Relaxed structures: P21/c Ag2SiS3(10-1) on P-3m1 BaMg2P2(0001)

2 cells of Ag2SiS3(10-1) on 9 of BaMg2P2(0001), with [010] along [11-20]; the film is strained by −1.3% and −2.1% in the plane and +2.1% along its normal. The learned potential PET-MAD placed the film on the substrate, for up to three pairs of terminations. DFT then relaxed up to 6 Å on each side of the interface, with the rest of the substrate held and the rest of the film rigid, and the same atoms of each slab alone.

The interface (48 Ag, 27 Ba, 54 Mg, 54 P, 72 S and 24 Si atoms), relaxed in r2SCAN+rVV10:
279
Lattice="13.0501 0 0 -6.525 11.3017 0 0 0 57.6" pbc="T T F"
Mg 2.169 1.257 6.913
Mg 6.519 1.257 6.913
Mg 10.869 1.257 6.913
Mg -0.006 5.025 6.913
Mg 4.344 5.025 6.913
Mg 8.694 5.025 6.913
Mg -2.181 8.792 6.913
Mg 2.169 8.792 6.913
Mg 6.519 8.792 6.913
P -0.004 2.511 7.465
P 4.346 2.511 7.465
P 8.696 2.511 7.465
P -2.179 6.279 7.465
P 2.171 6.279 7.465
P 6.521 6.279 7.465
P -4.354 10.046 7.465
P -0.004 10.046 7.465
P 4.346 10.046 7.465
Ba 0.001 0.003 9.646
Ba 4.351 0.003 9.646
Ba 8.701 0.003 9.646
Ba -2.174 3.77 9.646
Ba 2.176 3.77 9.646
Ba 6.526 3.77 9.646
Ba -4.349 7.538 9.646
Ba 0.001 7.538 9.646
Ba 4.351 7.538 9.646
P 2.175 1.256 11.731
P 6.525 1.256 11.731
P 10.875 1.256 11.731
P 0 5.023 11.731
P 4.35 5.023 11.731
P 8.7 5.023 11.731
P -2.175 8.79 11.731
P 2.175 8.79 11.731
P 6.525 8.79 11.731
Mg 0 2.511 12.49
Mg 4.35 2.511 12.49
Mg 8.7 2.511 12.49
Mg -2.175 6.279 12.49
Mg 2.175 6.279 12.49
Mg 6.525 6.279 12.49
Mg -4.35 10.046 12.49
Mg 0 10.046 12.49
Mg 4.35 10.046 12.49
Mg 2.175 1.256 14.347
Mg 6.525 1.256 14.347
Mg 10.875 1.256 14.347
Mg 0 5.023 14.347
Mg 4.35 5.023 14.347
Mg 8.7 5.023 14.347
Mg -2.175 8.79 14.347
Mg 2.175 8.79 14.347
Mg 6.525 8.79 14.347
P 0 2.511 15.106
P 4.35 2.511 15.106
P 8.7 2.511 15.106
P -2.175 6.279 15.106
P 2.175 6.279 15.106
P 6.525 6.279 15.106
P -4.35 10.046 15.106
P 0 10.046 15.106
P 4.35 10.046 15.106
Ba 0 0 17.208
Ba 4.35 0 17.208
Ba 8.7 0 17.208
Ba -2.175 3.767 17.208
Ba 2.175 3.767 17.208
Ba 6.525 3.767 17.208
Ba -4.35 7.534 17.208
Ba 0 7.534 17.208
Ba 4.35 7.534 17.208
P 2.175 1.256 19.31
P 6.525 1.256 19.31
P 10.875 1.256 19.31
P 0 5.023 19.31
P 4.35 5.023 19.31
P 8.7 5.023 19.31
P -2.175 8.79 19.31
P 2.175 8.79 19.31
P 6.525 8.79 19.31
Mg 0 2.511 20.068
Mg 4.35 2.511 20.068
Mg 8.7 2.511 20.068
Mg -2.175 6.279 20.068
Mg 2.175 6.279 20.068
Mg 6.525 6.279 20.068
Mg -4.35 10.046 20.068
Mg 0 10.046 20.068
Mg 4.35 10.046 20.068
Mg 2.175 1.256 21.926
Mg 6.525 1.256 21.926
Mg 10.875 1.256 21.926
Mg 0 5.023 21.926
Mg 4.35 5.023 21.926
Mg 8.7 5.023 21.926
Mg -2.175 8.79 21.926
Mg 2.175 8.79 21.926
Mg 6.525 8.79 21.926
P 0 2.511 22.685
P 4.35 2.511 22.685
P 8.7 2.511 22.685
P -2.175 6.279 22.685
P 2.175 6.279 22.685
P 6.525 6.279 22.685
P -4.35 10.046 22.685
P 0 10.046 22.685
P 4.35 10.046 22.685
Ba -0.014 0.032 24.779
Ba 4.364 0.001 24.774
Ba -2.187 3.804 24.817
Ba 2.167 3.755 24.756
Ba 6.549 3.774 24.764
Ba -0.004 7.541 24.768
Ba 4.336 7.541 24.78
Ba 8.713 7.5 24.796
Ba 2.167 11.284 24.841
P 4.385 4.96 26.777
P 6.519 8.82 26.814
P 6.534 1.306 26.912
P 10.87 1.297 26.921
P -2.166 8.758 26.872
P 2.17 1.279 26.963
P 8.636 5.032 26.998
P 0.017 5.058 26.962
P 2.148 8.758 27.068
Mg 4.356 2.507 27.512
Mg 8.698 2.538 27.55
Mg -4.27 10.096 27.505
Mg -0.006 2.535 27.554
Mg 2.359 6.143 27.554
Mg 6.428 6.243 27.644
Mg -2.314 6.239 27.749
Mg 4.341 10.131 27.722
Mg -0.134 10.236 27.769
Ag 0.156 7.541 28.128
Ag 6.912 8.761 29.207
S -1.296 6.808 30.139
S -1.222 10.456 30.117
S 5.35 6.726 30.154
S 4.785 10.284 30.258
S 2.116 8.175 30.816
Si -2.036 8.65 30.804
S -4.232 8.669 30.761
Si 4.267 8.347 30.92
Ag 6.472 10.817 31.961
Ag 0.197 10.909 32.021
Ag 6.01 5.894 32.475
Ag -0.735 5.991 32.493
Si 2.247 8.324 32.94
Si -4.212 8.572 32.91
S -2.059 8.461 33.026
S 4.398 8.191 33.118
Ag 2.339 1.428 33.206
Ag 8.84 1.388 33.198
S 4.81 1.028 33.365
S 11.316 1.03 33.372
S -2.351 4.374 33.441
S 4.245 4.405 33.428
S 7.894 6.899 33.744
S 1.234 6.73 33.825
S 1.68 10.195 33.829
S -4.975 10.339 33.809
S 0.942 3.202 34.183
S 7.481 3.191 34.181
Si -1.215 2.862 34.267
Si 5.319 2.858 34.263
Ag 5.736 9.713 34.599
Ag -0.676 9.816 34.634
Ag 3.052 5.591 35.3
Ag 9.557 5.648 35.292
Ag 3.456 0.126 35.474
Ag 9.954 0.079 35.476
Ag 0.588 7.43 36.11
Ag 7.113 7.43 36.11
Si 0.896 2.961 36.372
Si 7.421 2.961 36.372
S -1.254 2.694 36.46
S 5.271 2.694 36.46
S -1.777 6.855 36.736
S 4.748 6.855 36.736
S -1.354 10.314 36.945
S 5.171 10.314 36.945
S 1.879 1.266 37.08
S 8.403 1.266 37.08
S 1.512 4.736 37.3
S 8.037 4.736 37.3
S -4.513 8.932 37.563
S 2.012 8.932 37.563
Si -2.37 8.636 37.658
Si 4.155 8.636 37.658
Ag 3.887 4.185 37.927
Ag 10.412 4.185 37.927
Ag 0.098 0.237 38.664
Ag 6.623 0.237 38.664
Ag -0.318 5.878 38.737
Ag 6.207 5.878 38.737
Ag 2.419 1.928 39.452
Ag 8.944 1.928 39.452
Si -4.379 8.776 39.731
Si 2.146 8.776 39.731
S -2.236 8.479 39.828
S 4.289 8.479 39.828
S 4.785 1.368 40.092
S 11.31 1.368 40.092
S -2.112 4.835 40.306
S 4.413 4.835 40.306
S 1.141 7.091 40.447
S 7.666 7.091 40.447
S -4.968 10.551 40.664
S 1.557 10.551 40.664
S 1.025 3.412 40.928
S 7.55 3.412 40.928
Si -1.122 3.146 41.018
Si 5.403 3.146 41.018
Ag -0.818 9.99 41.271
Ag 5.707 9.99 41.271
Ag 2.914 6.024 42.003
Ag 9.439 6.024 42.003
Ag 3.39 0.355 42.113
Ag 9.915 0.355 42.113
Ag 0.588 7.703 42.833
Ag 7.113 7.703 42.833
Si 0.896 3.234 43.095
Si 7.421 3.234 43.095
S -1.254 2.966 43.183
S 5.271 2.966 43.183
S -1.777 7.127 43.459
S 4.748 7.127 43.459
S -1.354 10.587 43.668
S 5.171 10.587 43.668
S 1.878 1.539 43.803
S 8.403 1.539 43.803
S 1.512 5.009 44.023
S 8.037 5.009 44.023
S -4.513 9.205 44.286
S 2.012 9.205 44.286
Si -2.37 8.908 44.381
Si 4.155 8.908 44.381
Ag 3.887 4.457 44.65
Ag 10.412 4.457 44.65
Ag 0.223 0.414 45.3
Ag 6.748 0.414 45.3
Ag -0.285 6.176 45.44
Ag 6.24 6.176 45.44
Ag 2.548 2.241 46.057
Ag 9.073 2.241 46.057
Si -4.482 8.975 46.472
Si 2.043 8.975 46.472
S -2.327 8.648 46.565
S 4.198 8.648 46.565
S 4.853 1.57 46.842
S 11.378 1.57 46.842
S -1.97 4.99 47.074
S 4.555 4.99 47.074
S 0.942 7.424 47.243
S 7.467 7.424 47.243
S -5.02 10.767 47.427
S 1.505 10.767 47.427
Ag -0.983 10.466 47.525
Ag 5.542 10.466 47.525
S 1.153 3.559 47.659
S 7.678 3.559 47.659
Si -0.968 3.304 47.834
Si 5.557 3.304 47.834
Ag 2.636 5.935 48.339
Ag 9.161 5.935 48.339
Ag 3.139 0.991 48.649
Ag 9.664 0.991 48.649
Si 1.173 3.491 49.897
Si 7.698 3.491 49.897
S -0.966 3.004 49.976
S 5.559 3.004 49.976
Ag 3.776 4.473 50.599
Ag 10.301 4.473 50.599
S 1.558 5.416 50.647
S 8.084 5.416 50.647
S 2.238 1.935 50.721
S 8.763 1.935 50.721

The strained slab of P21/c Ag2SiS3(10-1) alone (48 Ag, 72 S and 24 Si atoms), relaxed in r2SCAN+rVV10:
144
Lattice="13.0501 0 0 -6.525 11.3017 0 0 0 34.56" pbc="T T F"
S -1.052 9.963 6.947
S 5.473 9.963 6.948
S -1.729 6.46 7.012
S 4.796 6.46 7.012
Ag 0.513 7.351 7.061
Ag 7.038 7.351 7.061
S -4.257 8.853 7.686
S 2.267 8.853 7.686
Si -2.1 8.392 7.759
Si 4.425 8.392 7.759
Ag -0.096 10.878 8.996
Ag 6.429 10.878 8.996
Ag -0.63 5.908 9.307
Ag 5.895 5.908 9.307
Si -4.255 8.562 9.831
Si 2.27 8.562 9.83
S -2.129 8.292 9.999
S 4.397 8.291 9.999
Ag 2.254 1.398 10.127
Ag 8.779 1.398 10.127
S 4.744 1.079 10.245
S 11.27 1.079 10.245
S -2.343 4.442 10.396
S 4.182 4.442 10.396
S 1.255 6.884 10.598
S 7.78 6.884 10.598
S -4.943 10.308 10.822
S 1.582 10.308 10.822
S 0.92 3.221 11.092
S 7.445 3.221 11.092
Si -1.243 2.89 11.175
Si 5.282 2.89 11.175
Ag -0.756 9.675 11.549
Ag 5.769 9.675 11.549
Ag 2.937 5.693 12.196
Ag 9.461 5.693 12.196
Ag 3.475 0.137 12.378
Ag 10 0.137 12.378
Ag 0.565 7.414 13.016
Ag 7.09 7.414 13.016
Si 0.873 2.945 13.277
Si 7.398 2.945 13.277
S -1.276 2.678 13.365
S 5.249 2.678 13.365
S -1.8 6.839 13.641
S 4.725 6.839 13.641
S -1.376 10.298 13.851
S 5.149 10.298 13.851
S 1.856 1.25 13.985
S 8.381 1.25 13.985
S 1.489 4.72 14.205
S 8.014 4.72 14.205
S -4.535 8.916 14.468
S 1.99 8.916 14.468
Si -2.392 8.62 14.563
Si 4.133 8.62 14.563
Ag 3.865 4.169 14.832
Ag 10.39 4.169 14.832
Ag 0.075 0.221 15.57
Ag 6.601 0.221 15.57
Ag -0.341 5.862 15.642
Ag 6.184 5.862 15.642
Ag 2.396 1.912 16.357
Ag 8.921 1.912 16.357
Si -4.401 8.76 16.636
Si 2.124 8.76 16.636
S -2.258 8.463 16.733
S 4.267 8.463 16.733
S 4.763 1.352 16.998
S 11.288 1.352 16.998
S -2.135 4.819 17.211
S 4.39 4.819 17.211
S 1.119 7.075 17.352
S 7.644 7.075 17.352
S -4.991 10.535 17.569
S 1.534 10.535 17.569
S 1.003 3.396 17.833
S 7.528 3.396 17.833
Si -1.145 3.13 17.923
Si 5.38 3.13 17.923
Ag -0.84 9.974 18.176
Ag 5.685 9.974 18.176
Ag 2.892 6.008 18.909
Ag 9.416 6.008 18.909
Ag 3.368 0.339 19.019
Ag 9.893 0.339 19.019
Ag 0.565 7.687 19.739
Ag 7.09 7.687 19.739
Si 0.873 3.218 20
Si 7.398 3.218 20
S -1.276 2.95 20.088
S 5.249 2.95 20.088
S -1.8 7.111 20.364
S 4.725 7.111 20.364
S -1.376 10.571 20.574
S 5.149 10.571 20.574
S 1.856 1.523 20.708
S 8.381 1.523 20.708
S 1.489 4.993 20.928
S 8.014 4.993 20.928
S -4.535 9.189 21.191
S 1.99 9.189 21.191
Si -2.392 8.892 21.286
Si 4.133 8.892 21.286
Ag 3.865 4.441 21.555
Ag 10.39 4.441 21.555
Ag 0.2 0.398 22.205
Ag 6.725 0.398 22.205
Ag -0.308 6.16 22.345
Ag 6.217 6.16 22.345
Ag 2.526 2.225 22.962
Ag 9.051 2.225 22.962
Si -4.505 8.959 23.377
Si 2.02 8.959 23.377
S -2.349 8.632 23.471
S 4.176 8.632 23.471
S 4.83 1.554 23.747
S 11.355 1.554 23.747
S -1.992 4.974 23.979
S 4.533 4.974 23.979
S 0.92 7.408 24.148
S 7.445 7.408 24.148
S -5.043 10.751 24.333
S 1.482 10.751 24.333
Ag -1.005 10.45 24.43
Ag 5.52 10.45 24.43
S 1.13 3.543 24.565
S 7.655 3.543 24.565
Si -0.991 3.288 24.739
Si 5.535 3.288 24.739
Ag 2.614 5.919 25.244
Ag 9.139 5.919 25.244
Ag 3.116 0.975 25.554
Ag 9.641 0.975 25.554
Si 1.151 3.475 26.802
Si 7.676 3.475 26.802
S -0.988 2.989 26.881
S 5.537 2.989 26.881
Ag 3.753 4.457 27.504
Ag 10.278 4.457 27.504
S 2.216 1.919 27.626
S 8.741 1.919 27.626
S 1.536 5.4 27.552
S 8.061 5.4 27.552
